Relaxed structures from a DFT study of interstitial Zn in Al7BN8 (Cm)

They can include metastable forms and reference structures, such as a clean host or a free molecule. Learned potentials proposed many of the starting structures, and made any amorphous part.

A periodic cell (Al105B15N120Zn), relaxed in r2SCAN:
241
Lattice="9.7746 -9.1373 5.2844 -9.7746 -9.1373 -5.2844 4.8652 -9.1373 -10.5552" pbc="T T T"
Al 0.046 -22.869 -13.113
Al 0.051 -19.768 -13.115
N -1.859 -16.869 -13.076
Al 0.054 -16.755 -13.132
Al -4.84 -16.743 -13.142
Al 0.046 -13.687 -13.135
N -1.869 -19.62 -13.011
N 0.789 -21.318 -12.292
B -2.442 -18.28 -12.254
N 0.645 -18.259 -12.258
N -4.243 -15.236 -12.288
Al -2.405 -15.231 -12.264
N 0.813 -15.217 -12.301
N 2.951 -21.318 -10.676
N -1.924 -18.264 -10.65
N 2.968 -15.215 -10.687
N -1.902 -12.151 -10.7
Al -4.911 -15.231 -10.571
Al -0.014 -12.164 -10.567
N 3.108 -24.367 -10.532
Al 0.103 -21.319 -10.529
Al 4.851 -21.318 -10.548
Al -0.024 -18.266 -10.546
N 3.119 -18.272 -10.528
N -1.738 -15.245 -10.548
Al 0.129 -15.229 -10.546
N 3.098 -12.164 -10.535
Al 2.487 -16.774 -9.655
N -4.171 -13.729 -9.742
Al -2.327 -13.719 -9.706
Al 2.469 -13.663 -9.653
N 5.476 -13.705 -9.654
N 5.477 -25.906 -9.633
Al 2.471 -22.874 -9.644
N 5.473 -22.814 -9.631
N 0.593 -19.771 -9.635
Al 2.474 -19.763 -9.641
N 5.47 -19.823 -9.63
N 0.613 -16.769 -9.644
N -4.297 -16.724 -9.635
Al -2.409 -16.711 -9.638
N 5.481 -16.716 -9.642
N 0.586 -13.671 -9.645
N 0.575 -10.675 -9.626
Al 2.454 -10.679 -9.64
N 5.484 -10.61 -9.631
Al -4.571 -13.913 -7.975
Al 4.941 -22.856 -7.854
Al 0.06 -19.812 -7.857
Al 4.933 -19.785 -7.857
Al 9.816 -19.803 -7.857
Al 4.941 -16.758 -7.859
Al 0.076 -16.733 -7.874
Al 0.041 -13.701 -7.865
Al 4.926 -13.686 -7.862
Al -4.915 -10.672 -7.866
Al 0.03 -10.651 -7.851
Al 4.937 -10.662 -7.851
N 3.026 -22.966 -7.812
N 7.906 -22.714 -7.79
N 7.9 -19.925 -7.794
N 3.018 -19.678 -7.794
N 3.024 -16.864 -7.814
Al 9.805 -16.735 -7.842
N -1.829 -16.644 -7.797
N 7.894 -16.638 -7.782
N -1.881 -13.797 -7.826
N 3.016 -13.573 -7.811
N 3.018 -10.788 -7.804
N -1.902 -10.545 -7.787
N 3.016 -7.513 -7.828
N 7.897 -13.903 -7.695
B -7.759 -11.691 -7.431
N 0.648 -21.323 -6.986
Al 2.492 -21.34 -6.974
N 5.688 -21.311 -7.018
B 7.327 -21.306 -7
N 10.416 -21.311 -6.996
N 0.808 -18.264 -7.034
B 2.442 -18.255 -7.016
N 5.522 -18.273 -6.993
Al 7.363 -18.282 -6.971
N 10.531 -18.261 -6.995
N -3.963 -15.339 -6.966
N 0.643 -15.214 -7.007
Al 2.484 -15.218 -6.994
N 5.674 -15.225 -7.008
B 7.321 -15.225 -6.95
N 10.399 -15.236 -6.962
N -4.386 -12.258 -6.989
Al -2.459 -12.189 -6.985
N 0.798 -12.178 -7.017
B 2.435 -12.177 -7.002
N 5.531 -12.18 -7
Al 7.374 -12.181 -6.969
N -4.114 -9.157 -7.015
B -2.461 -9.142 -6.995
N 0.633 -9.142 -6.994
Al 2.478 -9.143 -6.989
N 5.688 -9.132 -7.003
B -2.41 -15.337 -6.948
Zn -6.595 -13.016 -6.78
N 2.961 -18.243 -5.451
N 2.964 -6.134 -5.507
N 12.704 -18.27 -5.399
N -1.87 -15.253 -5.39
N 7.83 -15.247 -5.353
N 2.963 -12.185 -5.411
N -1.91 -9.126 -5.403
Al 5.009 -21.324 -5.261
Al 4.859 -18.274 -5.281
Al 14.605 -18.253 -5.261
Al 0.085 -18.239 -5.297
Al 0.009 -15.223 -5.282
N 3.107 -15.218 -5.262
Al 4.985 -15.226 -5.254
Al 9.731 -15.231 -5.253
N -1.795 -12.185 -5.265
Al 0.097 -12.178 -5.267
Al 4.865 -12.183 -5.281
N 3.119 -9.155 -5.264
N -6.659 -9.145 -5.267
Al -4.775 -9.134 -5.251
Al -0.011 -9.126 -5.275
Al 4.997 -9.14 -5.252
Al 0.133 -6.083 -5.253
N 3.121 -21.335 -5.22
N 7.977 -18.277 -5.235
Al 9.853 -18.268 -5.239
N 8.001 -12.186 -5.239
Al -4.792 -12.193 -5.113
N -6.608 -12.236 -4.865
Al 2.424 -19.769 -4.484
N 0.547 -19.781 -4.395
Al 7.344 -19.769 -4.354
Al -2.417 -16.786 -4.364
N 0.602 -16.721 -4.359
Al 2.48 -16.708 -4.368
Al 12.229 -16.72 -4.366
Al -2.353 -13.703 -4.353
N 0.592 -13.716 -4.356
Al 2.478 -13.727 -4.367
N 5.475 -13.681 -4.354
Al -2.365 -10.67 -4.353
N 5.484 -10.691 -4.357
Al 7.366 -10.691 -4.354
N 0.586 -10.636 -4.358
Al 2.475 -10.642 -4.369
Al 2.504 -7.657 -4.372
Al -7.282 -7.643 -4.354
N -4.28 -7.585 -4.36
Al -2.399 -7.576 -4.368
N 0.618 -7.631 -4.355
Al 2.544 -4.639 -4.385
N 5.455 -19.777 -4.34
N 5.456 -16.78 -4.347
Al 7.341 -16.792 -4.341
N 10.348 -16.727 -4.342
N -4.207 -13.747 -4.316
Al 7.358 -13.676 -4.35
N 10.363 -13.73 -4.349
Al -7.265 -10.616 -4.285
N -4.223 -10.637 -4.327
N 0.649 -4.534 -4.342
N 3.439 -5.301 -2.882
N 2.87 -19.648 -2.649
Al 9.815 -16.766 -2.567
Al 0.027 -16.688 -2.588
Al 4.934 -16.733 -2.566
Al 0.061 -13.675 -2.571
Al 4.945 -13.72 -2.575
Al 9.831 -13.697 -2.57
Al 0.059 -10.674 -2.572
Al 4.938 -10.669 -2.58
Al 0.061 -7.598 -2.584
Al 4.912 -7.643 -2.581
Al 0.066 -4.542 -2.587
N 7.892 -16.891 -2.503
N -1.884 -16.847 -2.531
N 3.018 -16.545 -2.516
N 3.027 -13.827 -2.52
N -1.846 -13.573 -2.509
N 7.911 -13.583 -2.509
N -1.849 -10.785 -2.512
N 7.916 -10.796 -2.511
N 3.021 -10.607 -2.527
N 3.007 -7.966 -2.503
N -1.847 -7.479 -2.523
N -1.841 -4.675 -2.525
B 2.447 -9.213 -1.752
N 0.571 -2.806 -1.822
N 0.587 -18.184 -1.713
Al 2.417 -18.115 -1.687
B 12.221 -15.261 -1.724
Al -2.405 -15.214 -1.695
N 0.809 -15.194 -1.733
B 2.453 -15.197 -1.734
N 5.536 -15.229 -1.704
Al 7.377 -15.229 -1.689
N 10.568 -15.235 -1.736
B -2.436 -12.178 -1.716
N 0.647 -12.177 -1.705
Al 2.483 -12.207 -1.692
N 5.698 -12.194 -1.731
B 7.327 -12.193 -1.713
N 0.792 -9.15 -1.738
N 5.528 -9.158 -1.72
Al -2.381 -9.131 -1.698
Al 7.365 -9.148 -1.713
Al 2.509 -6.364 -1.724
B -2.431 -6.078 -1.725
N 0.684 -6.064 -1.729
Al -2.384 -3.016 -1.717
N 2.973 -15.226 -0.112
N 7.854 -12.186 -0.109
N 2.963 -9.166 -0.102
Al 0.121 -15.221 0.026
Al 4.869 -15.226 0.011
N 8.026 -15.22 0.035
N 3.122 -12.197 0.03
Al 4.993 -12.194 0.022
Al 9.755 -12.183 0.011
Al 0.129 -9.14 0.022
Al 4.857 -9.149 -0.005
N 7.99 -9.127 0.014
Al 0.003 -6.076 -0.009
N 3.135 -6.101 0.017
Al 5.032 -6.11 0.036
Al 0.101 -2.995 0.023
Al 2.486 -13.68 0.924
N 5.492 -13.732 0.928
Al 7.368 -13.735 0.92
Al 2.487 -10.707 0.922
N 5.463 -10.643 0.912
Al 7.327 -10.619 0.88
N 5.478 -7.661 0.934
Al 2.497 -7.611 0.931
Al 2.489 -4.666 1.06
Al 9.663 -10.45 2.629
N 7.811 -10.463 2.73
B 7.28 -9.119 3.555

A periodic cell (Al105B15N120Zn, charge +1, atomic moments summing to 0.5 μB), relaxed in r2SCAN:
241
Lattice="9.7746 -9.1373 5.2844 -9.7746 -9.1373 -5.2844 4.8652 -9.1373 -10.5552" pbc="T T T"
Al -4.903 -18.271 -15.834
N -1.849 -19.576 -13.099
N -1.863 -16.864 -13.068
Al 0.059 -16.752 -13.128
Al -4.831 -16.73 -13.131
Al 0.056 -13.7 -13.125
N 0.873 -21.271 -12.299
N 0.653 -18.261 -12.269
B -2.444 -18.231 -12.301
N -4.237 -15.233 -12.261
N 0.814 -15.228 -12.282
Al -2.402 -15.228 -12.249
N 2.984 -21.311 -10.67
N -1.916 -18.309 -10.684
N 2.967 -15.225 -10.653
N -1.923 -12.175 -10.667
Al 0.213 -21.367 -10.552
Al -0.016 -18.28 -10.559
Al -0.03 -12.18 -10.553
N 3.122 -24.371 -10.534
Al 4.88 -21.313 -10.546
N 3.114 -18.278 -10.527
Al -4.895 -15.229 -10.545
N -1.769 -15.237 -10.526
Al 0.103 -15.229 -10.533
Al 4.873 -15.229 -10.525
N 3.126 -12.18 -10.52
Al 2.451 -16.79 -9.652
Al 2.447 -13.665 -9.65
N 5.485 -25.914 -9.623
Al 2.551 -22.869 -9.614
N 5.477 -22.819 -9.624
N 0.575 -19.794 -9.644
Al 2.479 -19.768 -9.637
N 5.495 -19.82 -9.624
N 0.578 -16.783 -9.64
N -4.274 -16.736 -9.635
Al -2.396 -16.728 -9.635
N 5.486 -16.742 -9.623
N -4.28 -13.729 -9.63
Al -2.4 -13.737 -9.638
N 0.578 -13.679 -9.637
N 5.506 -13.719 -9.597
N 0.585 -10.675 -9.638
Al 2.465 -10.687 -9.646
N 5.491 -10.63 -9.624
N 8.059 -17.003 -8.003
Al 0.068 -19.825 -7.85
Al 4.826 -16.815 -7.875
Al 0.064 -16.743 -7.853
Al -4.811 -13.691 -7.852
Al 0.057 -13.717 -7.854
Al 4.831 -13.659 -7.864
Al -4.814 -10.664 -7.857
Al 0.054 -10.632 -7.857
Al 4.889 -10.634 -7.868
N 3.051 -22.97 -7.769
Al 4.96 -22.856 -7.834
N 7.913 -22.74 -7.787
N 7.914 -20.013 -7.781
Al 4.938 -19.799 -7.85
Al 9.834 -19.833 -7.842
N 3.017 -19.682 -7.796
N 2.946 -16.919 -7.807
N -1.852 -16.634 -7.798
N -1.858 -13.829 -7.796
N 2.949 -13.536 -7.805
N -6.729 -10.782 -7.792
N 2.995 -10.764 -7.802
N -1.859 -10.514 -7.798
N 3.03 -7.484 -7.788
N 8.028 -13.57 -7.699
Zn 7.191 -15.499 -7.171
Al 7.267 -11.959 -7.054
N 0.659 -21.318 -6.965
Al 2.502 -21.323 -6.959
N 5.697 -21.325 -7.003
B 7.336 -21.337 -6.999
N 10.429 -21.335 -6.974
Al 7.374 -18.388 -7.002
N 0.793 -18.29 -7.012
B 2.414 -18.276 -7.006
N 5.527 -18.277 -6.994
N 10.624 -18.315 -6.999
N 10.428 -15.284 -7.018
N -4.068 -15.227 -7.013
B -2.435 -15.225 -6.997
N 0.651 -15.228 -6.998
Al 2.498 -15.228 -6.978
N 5.28 -15.231 -7.021
B -7.312 -12.181 -6.997
N -4.229 -12.174 -6.993
Al -2.39 -12.175 -6.987
N 0.781 -12.168 -7.014
B 2.396 -12.179 -7.009
N 5.476 -12.155 -6.998
N -4.065 -9.124 -7.018
B -2.439 -9.134 -6.993
N 0.643 -9.125 -6.987
Al 2.48 -9.123 -6.97
N 5.694 -9.131 -7.013
B 8.276 -13.736 -6.142
N 2.969 -18.263 -5.391
N 12.753 -18.279 -5.383
N -1.894 -15.224 -5.411
N -6.775 -12.169 -5.383
N 2.939 -12.184 -5.398
N -1.912 -9.126 -5.396
N 2.98 -6.093 -5.383
Al 0.123 -18.29 -5.253
Al 4.873 -18.257 -5.275
Al 9.897 -18.261 -5.26
N 8.009 -18.224 -5.265
Al -0.002 -15.227 -5.283
N 8.002 -12.348 -5.34
Al -4.873 -12.176 -5.274
N -1.764 -12.171 -5.26
Al 0.105 -12.171 -5.257
Al 4.821 -12.179 -5.273
N -6.626 -9.116 -5.263
Al -4.75 -9.125 -5.259
Al -0.013 -9.125 -5.271
Al 5.011 -9.139 -5.251
N 3.141 -21.316 -5.236
Al 5.018 -21.313 -5.243
N 3.034 -15.221 -5.213
Al 4.88 -15.221 -5.228
Al 9.89 -15.185 -5.248
N 7.965 -15.008 -5.237
N 3.135 -9.14 -5.249
N -1.743 -6.089 -5.23
Al 0.136 -6.089 -5.233
Al 2.501 -19.824 -4.356
N 5.496 -19.75 -4.352
Al 7.377 -19.741 -4.359
Al -2.35 -16.79 -4.393
N 0.581 -16.735 -4.355
N 5.511 -16.735 -4.364
N -4.257 -13.677 -4.355
Al -2.37 -13.675 -4.38
N 0.571 -13.719 -4.352
N -4.268 -10.674 -4.359
Al -2.385 -10.684 -4.365
N 5.514 -10.711 -4.369
Al 7.384 -10.705 -4.364
Al -7.27 -10.598 -4.395
N 0.599 -10.628 -4.361
Al 2.473 -10.626 -4.369
Al -7.274 -7.637 -4.364
N 0.622 -19.823 -4.343
Al 2.451 -16.728 -4.35
Al 7.388 -16.747 -4.337
N 10.387 -16.722 -4.346
Al 12.273 -16.727 -4.349
Al 2.437 -13.725 -4.345
N 5.429 -13.675 -4.327
N 10.463 -13.712 -4.29
N -4.269 -7.583 -4.35
Al -2.386 -7.578 -4.346
N 0.618 -7.639 -4.344
Al 2.5 -7.645 -4.35
N 0.62 -4.542 -4.337
Al 2.503 -4.534 -4.348
Al 7.252 -13.635 -4.132
Al 0.072 -16.772 -2.573
Al 4.956 -16.731 -2.576
Al 9.849 -16.749 -2.564
Al -4.671 -13.682 -2.554
Al 0.063 -13.694 -2.57
Al 0.082 -10.665 -2.58
Al 4.957 -10.661 -2.58
Al -4.785 -10.623 -2.587
Al 0.087 -7.599 -2.563
Al 4.965 -7.628 -2.571
Al 0.085 -4.583 -2.56
N -1.833 -16.895 -2.53
N 7.93 -16.851 -2.512
N 3.038 -16.623 -2.521
N 3.005 -13.832 -2.507
Al 4.895 -13.719 -2.533
Al 9.872 -13.692 -2.538
N -1.851 -13.584 -2.52
N -1.826 -10.774 -2.522
N 7.924 -10.819 -2.538
N 3.041 -10.554 -2.543
N 3.049 -7.734 -2.508
N -1.833 -7.484 -2.507
N -1.833 -4.697 -2.505
N 3.047 -4.438 -2.497
N 7.936 -13.56 -2.428
N 0.671 -18.276 -1.706
Al 2.509 -18.268 -1.701
Al -2.36 -15.254 -1.715
N 0.818 -15.233 -1.733
B 2.444 -15.227 -1.709
N 5.542 -15.222 -1.702
Al 7.384 -15.236 -1.653
N 10.597 -15.228 -1.708
B 12.232 -15.224 -1.693
B -2.392 -12.151 -1.721
N 0.654 -12.18 -1.713
Al 2.491 -12.179 -1.694
N 5.703 -12.192 -1.72
B 7.34 -12.19 -1.662
B 2.469 -9.157 -1.721
N 5.554 -9.154 -1.73
Al -2.371 -9.131 -1.701
N 0.83 -9.141 -1.734
Al 7.391 -9.148 -1.707
B -2.42 -6.088 -1.707
N 0.673 -6.09 -1.686
Al 2.516 -6.085 -1.676
Al -2.372 -3.051 -1.695
N 0.836 -3.046 -1.718
N 2.999 -9.181 -0.185
N 2.98 -15.227 -0.113
N 7.866 -12.176 -0.092
Al 0.138 -15.231 0.026
Al 4.881 -15.226 0.019
N 3.138 -12.195 0.026
Al 5.013 -12.185 0.041
Al 9.772 -12.181 0.033
N 8.03 -9.161 0.015
Al 0.128 -9.147 0.021
Al 4.902 -9.148 -0.009
Al 5.04 -6.098 0.038
Al 0.138 -3.042 0.033
N 3.146 -6.088 0.08
Al 2.509 -7.67 0.84
Al 2.497 -13.678 0.926
N 5.507 -13.732 0.936
Al 7.388 -13.736 0.941
Al 2.511 -10.704 0.918
N 5.501 -10.638 0.936
Al 7.384 -10.626 0.935
N 5.563 -7.653 0.88
Al 2.516 -4.566 0.925
Al 9.863 -10.652 2.716
Al 5.045 -7.691 2.651
N 7.95 -10.546 2.773
B 7.364 -9.166 3.572

A periodic cell (Al42B6N48Zn, charge +2), relaxed in r2SCAN:
97
Lattice="9.7657 0 0.0055 4.8829 -9.1373 0.0027 -0.0177 0 -10.5579" pbc="T T T"
Al 4.973 -6.109 -10.541
Al 9.756 -6.106 -10.526
N 12.864 -6.114 -10.486
N 8.03 -3.056 -10.532
Al 9.904 -3.055 -10.516
N 3.118 -0.023 -10.516
Al 4.987 -0.026 -10.538
Al 9.727 -0.028 -10.546
Al 7.317 -7.665 -9.69
Al 12.223 -7.684 -9.719
N 5.47 -7.645 -9.659
Al 7.364 -4.561 -9.741
N 5.503 -4.544 -9.715
N 10.334 -7.618 -9.609
Al 2.514 -4.6 -9.618
N 10.381 -4.605 -9.57
N 5.475 -1.562 -9.605
Al 7.36 -1.585 -9.636
Al 2.458 -1.494 -9.626
N 10.347 -1.504 -9.602
N 12.861 -7.855 -7.986
Al 4.95 -7.714 -7.896
Al 9.602 -7.74 -7.908
Al 9.649 -4.512 -7.872
Al 5.32 -4.439 -7.932
N 7.725 -7.801 -7.807
N 7.702 -4.459 -7.826
N 7.901 -1.742 -7.775
Al 9.808 -1.561 -7.834
Al 4.904 -1.499 -7.84
N 2.995 -1.394 -7.776
N 3.248 -4.588 -7.725
Zn 11.751 -6.52 -7.156
N 10.381 -9.121 -6.989
Al 7.591 -6.13 -6.964
N 9.912 -6.124 -7.006
N 10.398 -3.095 -6.985
Al 7.348 -0.134 -6.997
N 0.788 -0.043 -6.974
B 2.38 -0.038 -6.981
N 5.208 -6.042 -6.944
Al 2.473 -3.001 -6.939
N 5.703 -2.959 -6.942
B 7.3 -2.984 -6.946
B 3.776 -5.542 -6.718
N 12.935 -5.969 -5.372
N 7.863 -3.041 -5.382
N 2.973 -0.001 -5.379
Al 9.755 -9.121 -5.257
N 12.865 -9.122 -5.263
Al 9.757 -3.058 -5.252
N 7.819 -6.097 -5.164
Al 9.711 -6.086 -5.162
N 3.11 -3.029 -5.224
Al 4.981 -3.008 -5.207
Al 0.09 -0.033 -5.236
Al 5.118 -6.112 -5.063
N 10.393 -7.596 -4.358
N 5.495 -7.675 -4.284
Al 7.355 -7.652 -4.293
Al 12.284 -7.642 -4.334
N 10.359 -4.571 -4.336
Al 2.475 -4.486 -4.301
N 5.502 -4.526 -4.285
Al 7.358 -4.541 -4.295
N 10.365 -1.566 -4.337
Al 2.478 -1.542 -4.333
N 5.487 -1.468 -4.335
Al 7.364 -1.479 -4.345
Al 4.945 -1.528 -2.565
Al 9.834 -1.527 -2.558
Al 4.938 -7.655 -2.521
N 12.8 -7.723 -2.509
Al 9.855 -7.606 -2.549
N 7.935 -7.508 -2.491
N 7.925 -4.697 -2.487
Al 9.835 -4.585 -2.536
Al 4.948 -4.541 -2.52
N 3.034 -4.438 -2.481
N 3.031 -1.661 -2.498
N 7.918 -1.402 -2.524
N 5.703 -6.103 -1.733
B 7.345 -6.107 -1.712
N 10.428 -6.094 -1.681
Al 12.261 -6.087 -1.672
N 10.594 -3.054 -1.713
B 2.445 -3.046 -1.701
N 5.547 -3.024 -1.696
Al 7.388 -3.037 -1.69
B 7.327 -0.052 -1.715
N 0.66 -0.025 -1.692
Al 2.499 -0.022 -1.679
N 5.704 -0.007 -1.73
N 7.848 -0.058 -0.172
N 7.877 -6.118 -0.122
N 2.972 -3.052 -0.084
Al 4.865 -3.026 -0.004

A periodic cell (Al42B6N48Zn, charge +2), relaxed in r2SCAN:
97
Lattice="9.7657 0 0.0055 4.8829 -9.1373 0.0027 -0.0177 0 -10.5579" pbc="T T T"
N 8.004 -9.118 -10.541
Al 9.863 -9.1 -10.535
Al 5.013 -6.112 -10.523
N 12.918 -6.125 -10.534
Al 9.741 -0.007 -10.512
N 8.032 -3.02 -10.43
Al 2.595 -1.58 -9.835
Al 2.566 -4.615 -9.693
Al 7.375 -4.64 -9.711
N 10.482 -4.591 -9.693
N 5.388 -1.537 -9.651
Al 7.229 -1.488 -9.655
Al 7.366 -7.652 -9.623
N 5.498 -7.647 -9.596
N 10.344 -7.568 -9.594
Al 12.242 -7.574 -9.616
N 5.499 -4.542 -9.611
N 10.432 -1.508 -9.62
Zn 8.768 -2.913 -8.181
N 8.2 -4.816 -8.062
N 2.965 -1.766 -8.005
Al 10.08 -4.804 -7.916
Al 4.829 -1.514 -7.874
Al 4.936 -7.558 -7.843
Al 9.806 -7.641 -7.819
N 12.81 -7.514 -7.766
N 3.039 -4.821 -7.798
Al 4.958 -4.583 -7.836
Al 1.096 -1.408 -7.835
N 7.897 -7.74 -7.705
N 7.55 -1.593 -7.709
B 12.266 -6.174 -6.953
N 5.567 -6.059 -6.967
Al 7.409 -6.032 -6.975
Al 2.563 -3.248 -6.968
N 10.43 -3.081 -7.033
N 5.443 -0.018 -6.969
Al 12.187 -9.065 -6.926
N 5.784 -8.985 -6.896
N 10.663 -6.202 -6.94
N 5.577 -3.01 -6.92
B 7.255 -8.66 -6.693
B 6.988 -2.6 -6.69
N 12.765 -6.08 -5.369
N 7.772 -2.936 -5.394
N 7.844 -9.03 -5.342
Al 9.722 -3.001 -5.297
Al 4.944 -9.091 -5.197
Al 9.746 -9.094 -5.23
N 12.851 -9.098 -5.218
Al 4.887 -6.061 -5.244
Al 9.878 -6.075 -5.226
N 8.003 -6.027 -5.237
N 3.072 -3.025 -5.236
Al 4.921 -3.023 -5.15
N 10.342 -4.499 -4.378
Al 2.452 -1.516 -4.356
N 10.342 -1.516 -4.368
N 5.48 -7.557 -4.314
N 10.373 -7.607 -4.327
Al 12.248 -7.603 -4.317
Al 7.352 -7.486 -4.287
N 5.483 -4.563 -4.327
Al 2.463 -4.535 -4.348
Al 7.347 -4.548 -4.336
N 5.451 -1.461 -4.317
Al 7.329 -1.409 -4.27
Al 9.837 -7.585 -2.558
Al 4.963 -4.556 -2.552
Al 9.83 -4.568 -2.585
Al 9.838 -1.492 -2.567
N 12.794 -7.743 -2.486
Al 4.936 -7.614 -2.538
N 7.92 -7.464 -2.501
N 7.925 -4.657 -2.504
N 3.039 -4.449 -2.54
N 3.025 -1.628 -2.531
Al 4.938 -1.513 -2.536
N 7.923 -1.374 -2.469
B 2.474 -3.079 -1.765
N 10.595 -3.035 -1.765
N 5.531 -9.129 -1.682
Al 7.369 -9.11 -1.707
N 10.586 -9.114 -1.711
B 12.214 -9.109 -1.69
N 5.71 -6.087 -1.715
B 7.342 -6.111 -1.706
N 10.431 -6.072 -1.717
Al 12.268 -6.089 -1.69
N 5.57 -3.034 -1.707
Al 7.407 -3.025 -1.665
N 7.871 -6.128 -0.175
N 3.024 -3.106 -0.237
N 12.734 -9.13 -0.074
Al 9.774 -6.08 -0.007
Al 4.902 -3.064 -0.015
Al 9.975 -3.049 -0.015

A periodic cell (Al42B6N48Zn, charge +1, atomic moments summing to 0.7 μB), relaxed in r2SCAN:
97
Lattice="9.7657 0 0.0055 4.8829 -9.1373 0.0027 -0.0177 0 -10.5579" pbc="T T T"
Al 4.872 -9.127 -10.539
Al 9.886 -9.128 -10.506
Al 5.047 -6.095 -10.511
Al 9.788 -6.084 -10.539
N 12.907 -6.076 -10.529
N 7.989 -3.045 -10.523
Al 9.864 -3.013 -10.503
N 3.119 -0.013 -10.52
Al 5.01 -3.035 -10.353
N 3.169 -3.083 -10.116
N 5.513 -7.645 -9.625
Al 7.394 -7.637 -9.618
N 10.398 -7.577 -9.626
Al 12.276 -7.605 -9.627
N 5.58 -4.594 -9.578
Al 7.433 -4.564 -9.609
N 10.388 -4.57 -9.629
N 5.558 -1.485 -9.578
Al 7.414 -1.53 -9.607
N 10.387 -1.488 -9.618
Al 2.496 -4.666 -9.456
Al 2.508 -1.465 -9.526
Al 4.968 -7.604 -7.854
N 7.939 -7.729 -7.792
Al 9.853 -7.615 -7.844
N 12.821 -7.512 -7.804
Al 4.985 -4.595 -7.819
Al 9.844 -4.55 -7.83
N 7.945 -4.433 -7.771
N 7.945 -1.654 -7.776
Al 4.966 -1.484 -7.817
Al 9.856 -1.525 -7.828
N 3.063 -4.759 -7.688
N 3.05 -1.348 -7.711
N 5.715 -9.122 -7.006
B 7.357 -9.113 -6.973
N 10.44 -9.115 -6.962
N 5.569 -6.111 -6.979
Al 7.404 -6.091 -6.968
N 10.6 -6.087 -7.006
B 12.249 -6.117 -6.959
Al 2.527 -3.054 -6.961
N 5.709 -3.033 -7.005
B 7.358 -3.036 -6.987
N 10.455 -3.042 -6.98
Al 7.394 -0.001 -6.977
N 7.861 -9.083 -5.398
N 12.751 -6.153 -5.432
N 7.883 -3.024 -5.4
Al 4.989 -9.098 -5.274
Al 9.757 -9.111 -5.261
Al 4.884 -6.092 -5.28
Al 5.009 -3.045 -5.252
Al 9.775 -3.028 -5.273
N 8.052 -6.088 -5.248
Al 9.917 -6.091 -5.25
N 3.126 -3.053 -5.205
N 8.005 -0.011 -5.246
Al 2.444 -1.487 -4.479
Al 12.259 -7.666 -4.356
Al 2.526 -4.63 -4.414
N 5.582 -4.586 -4.423
Al 7.432 -4.582 -4.407
Al 7.327 -1.495 -4.387
N 10.34 -1.505 -4.367
N 5.487 -7.572 -4.332
N 10.386 -7.629 -4.331
Al 7.374 -7.549 -4.35
N 10.405 -4.529 -4.337
N 5.448 -1.494 -4.34
N 3.32 -5.055 -2.787
Al 5.15 -4.704 -2.663
Al 4.922 -7.59 -2.565
Al 9.838 -7.588 -2.566
Al 9.81 -4.566 -2.59
Al 4.923 -1.521 -2.566
N 2.92 -1.434 -2.62
Al 9.657 -1.355 -2.643
N 12.775 -7.897 -2.503
N 7.945 -7.434 -2.505
N 7.901 -4.673 -2.513
N 7.799 -1.421 -2.521
B 2.03 -2.461 -2.076
N 10.422 -2.861 -1.81
N 5.508 -9.099 -1.709
Al 7.337 -8.989 -1.664
Al 12.275 -6.307 -1.71
N 5.791 -6.135 -1.691
B 7.387 -6.113 -1.686
N 10.453 -6.055 -1.711
N 5.417 -3.094 -1.669
Al 7.335 -3.057 -1.681
N 5.662 -0.004 -1.714
B 7.302 -0.044 -1.732
Zn 3.189 -3.841 -1.319
N 7.926 -6.098 -0.105
N 7.88 -0.011 -0.114
